Relaxed crystal structures

CuVO3 (C2/c), relaxed in r2SCAN:
{"group": "C2/c", "cell": {"a": 11.004, "b": 9.361, "c": 5.745, "beta": 117.82}, "sites": [["Cu", "4e", 0, 0.136, 0.25], ["Cu", "4e", 0, 0.8568, 0.25], ["V", "8f", 0.1949, 0.4057, 0.2246], ["O", "8f", 0.1212, 0.2467, 0.1158], ["O", "8f", 0.1302, 0.1111, 0.6197], ["O", "8f", 0.1477, 0.4738, 0.459]]}
